Relaxed crystal structures

LaB2O4F (Pbca), relaxed in r2SCAN:
{"group": "Pbca", "cell": {"a": 7.324, "b": 8.245, "c": 12.676}, "sites": [["La", "8c", 0.2479, 0.1134, 0.0234], ["B", "8c", 0.1543, 0.66, 0.3274], ["B", "8c", 0.2392, 0.5899, 0.7286], ["O", "8c", 0.0732, 0.6032, 0.4139], ["O", "8c", 0.1907, 0.6729, 0.8202], ["O", "8c", 0.2063, 0.5702, 0.2407], ["O", "8c", 0.2281, 0.6435, 0.6305], ["F", "8c", 0.0689, 0.1342, 0.4505]]}

K2B4O7 (P-1), relaxed in r2SCAN:
{"group": "P-1", "cell": {"a": 6.5, "b": 9.599, "c": 10.398, "alpha": 89.38, "beta": 77.34, "gamma": 78.8}, "sites": [["K", "2i", 0.1293, 0.1254, 0.0414], ["K", "2i", 0.1628, 0.5226, 0.1275], ["K", "2i", 0.2474, 1.0035, 0.4053], ["K", "2i", 0.2897, 0.6268, 0.5027], ["B", "2i", 0.0492, 0.1536, 0.7313], ["B", "2i", 0.1684, 0.3006, 0.5461], ["B", "2i", 0.3094, 0.9104, 0.7295], ["B", "2i", 0.3141, 0.3128, 0.7484], ["B", "2i", 0.3672, 0.8084, 0.1577], ["B", "2i", 0.3756, 0.5556, 0.8126], ["B", "2i", 0.3841, 0.2986, 0.3148], ["B", "2i", 0.4437, 0.7775, 0.9059], ["O", "2i", 0.0124, 0.2292, 0.6093], ["O", "2i", 0.1523, 0.8693, 0.1822], ["O", "2i", 0.1555, 0.231, 0.8044], ["O", "2i", 0.1755, 0.0111, 0.677], ["O", "2i", 0.1807, 0.321, 0.4135], ["O", "2i", 0.2689, 0.4454, 0.8312], ["O", "2i", 0.3006, 0.9021, 0.8619], ["O", "2i", 0.3006, 0.3515, 0.6104], ["O", "2i", 0.3286, 0.6552, 0.9138], ["O", "2i", 0.3516, 0.2554, 0.19], ["O", "2i", 0.4557, 0.8148, 0.6395], ["O", "2i", 0.4601, 0.763, 0.2611], ["O", "2i", 0.4729, 0.4326, 0.3006], ["O", "2i", 0.4886, 0.8026, 0.0326]]}

PbGaO(BO3) (Pnma), relaxed in r2SCAN:
{"group": "Pnma", "cell": {"a": 7.093, "b": 5.902, "c": 8.223}, "sites": [["Pb", "4c", 0.0692, 0.25, 0.3599], ["Ga", "4a", 0, 0, 0], ["B", "4c", 0.2761, 0.25, 0.7634], ["O", "4c", 0.1748, 0.25, 0.9063], ["O", "4c", 0.4004, 0.25, 0.3845], ["O", "8d", 0.1716, 0.5474, 0.1924]]}

GaSnO(BO3) (Pnma), relaxed in r2SCAN:
{"group": "Pnma", "cell": {"a": 7.317, "b": 5.842, "c": 7.919}, "sites": [["Sn", "4c", 0.0953, 0.25, 0.3589], ["Ga", "4a", 0, 0, 0], ["B", "4c", 0.278, 0.25, 0.7698], ["O", "4c", 0.1655, 0.25, 0.908], ["O", "4c", 0.4018, 0.25, 0.3738], ["O", "8d", 0.1637, 0.5456, 0.2001]]}

MgGaO(BO3) (Pnma), relaxed in r2SCAN:
{"group": "Pnma", "cell": {"a": 9.219, "b": 3.061, "c": 9.305}, "sites": [["Mg", "4c", 0.1035, 0.25, 0.1851], ["Ga", "4c", 0.1155, 0.25, 0.5677], ["B", "4c", 0.1657, 0.25, 0.8703], ["O", "4c", 0.008, 0.25, 0.3849], ["O", "4c", 0.0214, 0.25, 0.8706], ["O", "4c", 0.244, 0.25, -0.0002], ["O", "4c", 0.2419, 0.25, 0.7401]]}
